Relaxed structures: P43212 Y2Ge2O7(100) on R-3m LaSb5O12(10-11)

1 cell of Y2Ge2O7(100) on 2 of LaSb5O12(10-11), with [010] along [01-1-1]; the film is strained by +4.0% and −2.5% in the plane and −0.3% along its normal. The learned potential PET-MAD placed the film on the substrate, for up to three pairs of terminations. DFT then relaxed up to 6 Å on each side of the interface, with the rest of the substrate held and the rest of the film rigid, and the same atoms of each slab alone.

The interface (24 Ge, 8 La, 180 O, 40 Sb and 24 Y atoms), relaxed in r2SCAN+rVV10:
276
Lattice="3.0515 6.1866 0 -10.7449 6.1866 0 0 0 60.48" pbc="T T F"
O -6.254 8.599 7.588
O -1.379 7.828 7.788
Sb -3.046 6.872 8
Sb -3.035 2.374 9.001
Sb -6.695 8.94 9.318
O -2.518 5.581 9.428
O -3.909 7.928 9.443
O -0.196 1.456 9.586
O -6.224 10.933 9.58
O -8.441 9.483 9.955
O -4.41 3.24 10.147
O 0.075 6.935 10.101
O -6.793 7.066 10.108
O -0.033 4.337 10.232
O -6.663 4.441 10.319
Sb 0.634 2.589 10.88
Sb -8.074 5.66 10.958
Sb -1.201 5.703 10.976
La 2.271 5.796 10.989
Sb -3.052 8.855 10.988
La -4.621 5.775 11.143
O -9.282 7.056 11.555
O -2.442 7.106 11.673
O -4.794 8.334 11.821
O -2.466 4.495 11.887
O -0.917 2.006 12.03
O -6.276 10.752 12.105
O 1.427 3.594 12.451
O -6.829 5.94 12.515
O 0.019 5.94 12.522
O -5.371 3.603 12.558
Sb -2.308 2.884 13.081
Sb -6.154 9.082 13.098
O -4.504 5.778 13.667
O 2.394 5.778 13.667
Sb -6.168 4.743 13.947
Sb 0.731 4.743 13.947
O -0.933 3.709 14.227
O -4.78 9.896 14.227
Sb -10.039 6.626 14.83
Sb -3.141 6.626 14.83
O -5.478 3.558 15.368
O 1.42 3.558 15.368
O -6.926 5.886 15.368
O -0.027 5.886 15.368
O -0.657 1.285 15.993
O -2.985 5.029 15.993
O -4.504 7.472 15.993
O -6.832 11.215 15.993
O -3.01 2.417 16.199
O -6.857 8.604 16.199
Sb -4.244 3.795 16.892
La -0.795 3.795 16.892
Sb -6.168 6.888 16.892
Sb 0.731 6.888 16.892
Sb -8.091 9.981 16.892
La -4.642 9.981 16.892
O -5.478 5.172 17.584
O 1.42 5.172 17.584
O -7.831 6.304 17.79
O -0.933 6.304 17.79
O -9.351 8.747 17.79
O -2.452 8.747 17.79
O -1.563 1.703 18.415
O -3.01 4.031 18.415
O -5.41 7.89 18.415
O -6.857 10.218 18.415
Sb -9.195 7.151 18.953
Sb -2.296 7.151 18.953
O -0.657 3.88 19.556
O -4.504 10.067 19.556
Sb -2.321 2.846 19.836
Sb -6.168 9.033 19.836
O -7.831 7.998 20.116
O -0.933 7.998 20.116
Sb -6.192 4.728 20.718
Sb 0.706 4.728 20.718
O -1.631 1.661 21.257
O -3.079 3.989 21.257
O -5.478 7.847 21.257
O -6.926 10.175 21.257
O 0.862 3.131 21.881
O -7.555 5.574 21.881
O -0.657 5.574 21.881
O -2.985 9.318 21.881
O -9.909 6.707 22.087
O -3.01 6.707 22.087
Sb -0.398 1.897 22.78
Sb -2.321 4.991 22.78
La -7.693 8.084 22.78
Sb -4.244 8.084 22.78
La -0.795 8.084 22.78
Sb -6.168 11.177 22.78
O -1.631 3.275 23.472
O -5.478 9.461 23.472
O -3.985 4.407 23.679
O -5.504 6.85 23.679
O 1.395 6.85 23.679
O -7.831 10.594 23.679
O 0.836 2.134 24.303
O -8.461 5.992 24.303
O -1.563 5.992 24.303
O -3.01 8.321 24.303
Sb -5.348 5.253 24.842
Sb 1.55 5.253 24.842
O -7.555 8.17 25.444
O -0.657 8.17 25.444
Sb -9.219 7.135 25.724
Sb -2.321 7.135 25.724
O -3.944 6.053 25.996
O 2.887 6.177 25.978
Sb -6.183 9.058 26.493
Sb -2.366 2.874 26.561
O -3.08 8.296 27.136
O 0.782 2.09 27.235
O -8.565 5.913 27.185
O -1.588 6.036 27.209
O -7.69 9.958 27.378
O -5.996 7.339 27.539
O -2.174 1.292 27.69
O -3.732 3.701 27.763
O -6.105 4.799 28.01
O 0.799 4.831 28.018
La -3.692 6.177 28.567
Sb -7.251 6.262 28.596
La -0.133 0.101 28.656
Sb -2.332 9.284 28.691
Sb -9.113 9.378 28.683
Sb -0.313 6.258 28.816
O -8.308 7.703 29.321
O -1.602 7.621 29.402
O -1.551 4.976 29.645
Sb -5.813 9.503 29.584
O -3.901 8.72 29.672
O -7.961 10.364 29.916
O 0.182 2.598 30.028
O -8.254 5.202 29.991
O 1.066 6.62 30.107
O -5.898 6.668 30.071
O -4.587 4.207 30.169
Sb -1.77 3.108 30.451
Sb -5.277 5.49 31.435
O -3.416 6.057 31.476
O -5.915 9.402 31.512
O -1.299 3.193 32.388
O -6.335 4.318 32.459
O -7.988 7.482 32.496
Y -8.498 5.192 32.664
Y 0.774 2.404 32.75
O -5.403 6.881 32.846
Ge -6.475 8.28 32.752
Ge -3.087 6.493 33.143
O 1.842 4.13 33.251
O -1.34 6.063 33.265
O -10.28 6.355 33.278
O -6.092 9.501 33.93
O -3.786 5.165 34.127
Ge 2.367 5.419 34.232
O -3.275 7.862 34.178
Y -5.604 3.757 34.544
Y -1.97 3.777 34.53
O -3.733 2.419 34.604
O -7.496 5.312 34.745
Ge -0.596 6.866 34.668
O -0.074 2.749 34.849
O 1.089 6.497 34.837
O -8.437 8.071 35.72
O -7.611 11.167 35.763
O -1.554 6.019 35.898
Ge -7.449 6.619 35.971
O -5.929 7.472 36.052
Y -5.814 9.834 36.059
Y -3.873 6.688 36.183
Ge 0.741 2.436 36.344
O -4.965 4.769 36.503
O -3.617 8.984 36.557
O -2.09 3.418 36.779
O -8.047 5.607 37.248
O 0.798 3.867 37.411
O 0.165 1.32 37.548
Ge -5.552 3.627 37.669
Y 2.419 5.425 37.846
Ge -2.594 2.32 38.049
Y -1.106 5.206 38.022
O 0.556 6.762 38.003
O -6.612 9.883 38.125
O -3.092 6.27 38.24
O -4.322 2.567 38.362
O -6.359 4.132 39.13
O -5.47 7.208 39.061
O -1.594 3.077 39.324
Y -8.191 5.411 39.419
Ge -6.533 8.602 39.364
O -8.031 7.722 39.463
Y 0.667 2.402 39.567
Ge -3.921 6.633 39.725
O 1.69 4.372 39.862
O -10.329 6.276 39.943
O -1.155 5.669 40.185
O -5.895 9.63 40.619
O -4.033 5.22 40.809
O -3.351 7.754 40.929
Ge 2.34 5.455 41.061
Y -5.633 3.651 41.229
O -3.773 2.318 41.395
Y -2.112 3.874 41.413
Ge -0.622 6.76 41.436
O -7.348 5.386 41.514
O -0.126 2.812 41.633
O 1.108 6.518 41.743
O -8.495 8.06 42.448
O -7.602 11.137 42.524
O -1.622 6.002 42.711
Ge -7.427 6.669 42.749
O -5.928 7.548 42.849
Y -5.764 9.864 42.808
Y -3.884 6.683 42.952
Ge 0.702 2.447 43.119
O -4.896 4.704 43.245
O -3.629 8.991 43.33
O -2.055 3.408 43.576
O -8.06 5.642 44.007
O 0.814 3.86 44.203
O 0.143 1.322 44.322
Ge -5.552 3.627 44.447
Y 2.419 5.425 44.624
Ge -2.594 2.32 44.827
Y -1.106 5.206 44.8
O 0.556 6.762 44.781
O -6.612 9.883 44.903
O -3.092 6.27 45.018
O -4.322 2.567 45.14
O -5.47 7.208 45.839
O -6.359 4.132 45.908
O -1.594 3.077 46.102
Ge -6.533 8.602 46.142
Y -8.191 5.411 46.197
O -8.031 7.722 46.24
Y 0.667 2.402 46.345
Ge -3.921 6.633 46.503
O 1.69 4.372 46.639
O -10.329 6.276 46.721
O -1.097 5.657 47.049
O -5.866 9.597 47.405
O -4.015 5.237 47.58
O -3.408 7.77 47.701
Ge 2.323 5.448 47.801
Y -5.618 3.655 48.064
O -3.766 2.284 48.154
Y -2.099 3.836 48.246
Ge -0.616 6.744 48.322
O -0.002 2.955 48.414
O -7.37 5.371 48.415
O 1.154 6.486 48.672
O -7.613 10.983 49.17
O -8.34 8.178 49.363
O -1.651 6.018 49.618
Y -3.951 6.675 49.599
Y -5.77 9.765 49.574
Ge -7.599 6.572 49.755
Ge 0.875 2.724 49.919
O -4.67 4.616 49.972
O -6.014 7.37 49.972
O -3.634 8.998 50.017
O -1.976 3.344 50.348
O -8.716 5.601 50.705
O 1.008 4.231 50.85
Y 2.545 5.952 50.951
O 0.167 1.684 51.066
Ge -5.538 3.676 51.241
Y -0.918 4.984 51.553
O -1.37 8.518 51.639
Ge -2.641 2.438 51.753
O 0.666 6.849 51.819
O -6.345 4.526 52.41
O -1.948 3.599 52.866

The strained slab of P43212 Y2Ge2O7(100) alone (24 Ge, 84 O and 24 Y atoms), relaxed in r2SCAN+rVV10:
132
Lattice="3.0515 6.1866 0 -10.7449 6.1866 0 0 0 34.56" pbc="T T F"
O -3.035 6.457 6.603
O -7.776 7.999 7.036
O -5.196 9.892 7.09
Ge -6.163 8.548 7.631
Y -7.982 5.799 7.668
O -5.66 6.83 7.785
Ge -3.826 6.569 8.034
O 2.002 4.772 8.197
O -0.957 5.501 8.649
O -9.78 6.678 8.609
Y -8.937 8.943 8.693
O -6.718 9.111 9.209
O -3.941 5.191 9.263
O -3.582 7.875 9.279
Ge 2.63 5.841 9.37
O -3.756 2.314 9.589
Y -5.544 3.582 9.715
Ge -0.471 6.737 9.732
Y -2.016 3.957 9.762
O -7.39 5.315 9.781
O 0.001 2.996 10.033
O 1.302 6.843 10.031
O -8.541 8.011 10.887
O -7.567 11.231 10.877
O -1.531 6.099 11.093
Ge -7.436 6.577 11.106
Y -5.854 9.765 11.136
Y -3.858 6.667 11.26
O -5.959 7.445 11.336
Ge 0.638 2.46 11.551
O -4.919 4.698 11.617
O -3.613 8.977 11.683
O -2.083 3.424 11.931
O -8.06 5.543 12.336
O 0.797 3.853 12.629
O 0.106 1.318 12.721
Ge -5.564 3.625 12.813
Y 2.408 5.424 12.99
O 0.545 6.76 13.147
Ge -2.606 2.318 13.192
Y -1.117 5.204 13.165
O -6.623 9.881 13.268
O -3.104 6.268 13.384
O -4.334 2.565 13.506
O -5.482 7.206 14.204
O -6.371 4.131 14.273
O -1.606 3.076 14.467
Ge -6.545 8.601 14.508
Y -8.203 5.409 14.562
O -8.043 7.72 14.606
Y 0.655 2.4 14.71
Ge -3.933 6.631 14.869
O 1.678 4.37 15.005
O -10.34 6.275 15.086
O -1.167 5.667 15.329
O -5.906 9.629 15.762
O -4.045 5.219 15.953
O -3.363 7.753 16.073
Ge 2.329 5.453 16.204
Y -5.645 3.649 16.373
O -3.785 2.317 16.539
Y -2.123 3.873 16.556
Ge -0.634 6.758 16.579
O -7.359 5.385 16.657
O -0.138 2.81 16.776
O 1.096 6.517 16.887
O -8.507 8.058 17.591
O -7.614 11.136 17.667
O -1.634 6 17.854
Ge -7.438 6.668 17.893
O -5.94 7.547 17.992
Y -5.775 9.862 17.952
Y -3.896 6.681 18.096
Ge 0.691 2.446 18.262
O -4.908 4.702 18.389
O -3.641 8.989 18.473
O -2.067 3.407 18.72
O -8.072 5.64 19.151
O 0.802 3.859 19.346
O 0.131 1.321 19.466
Ge -5.564 3.625 19.591
Y 2.408 5.424 19.768
Y -1.117 5.204 19.943
O 0.545 6.76 19.925
Ge -2.606 2.318 19.97
O -6.623 9.881 20.046
O -3.104 6.268 20.162
O -4.334 2.565 20.283
O -5.482 7.206 20.982
O -6.371 4.131 21.051
O -1.606 3.076 21.245
Y -8.203 5.409 21.34
Ge -6.545 8.601 21.285
O -8.043 7.72 21.384
Y 0.655 2.4 21.488
Ge -3.933 6.631 21.647
O 1.678 4.37 21.783
O -10.34 6.275 21.864
O -1.108 5.655 22.193
O -5.878 9.595 22.548
O -4.027 5.235 22.723
O -3.419 7.768 22.844
Ge 2.311 5.446 22.944
Y -5.63 3.654 23.207
O -3.778 2.283 23.297
Y -2.111 3.834 23.389
Ge -0.628 6.743 23.466
O -0.014 2.953 23.557
O -7.382 5.369 23.558
O 1.142 6.484 23.816
O -7.625 10.981 24.314
O -8.352 8.177 24.506
Y -3.962 6.673 24.743
Y -5.781 9.764 24.718
O -1.663 6.016 24.761
Ge -7.611 6.571 24.898
Ge 0.863 2.722 25.063
O -4.682 4.615 25.115
O -6.026 7.369 25.116
O -3.646 8.997 25.161
O -1.988 3.343 25.491
O -8.728 5.599 25.848
O 0.997 4.23 25.993
Y 2.533 5.95 26.095
O 0.155 1.683 26.21
Ge -5.55 3.674 26.384
Y -0.929 4.982 26.696
O -1.382 8.516 26.782
Ge -2.653 2.436 26.896
O 0.654 6.847 26.962
O -6.356 4.524 27.553
O -1.959 3.597 28.009
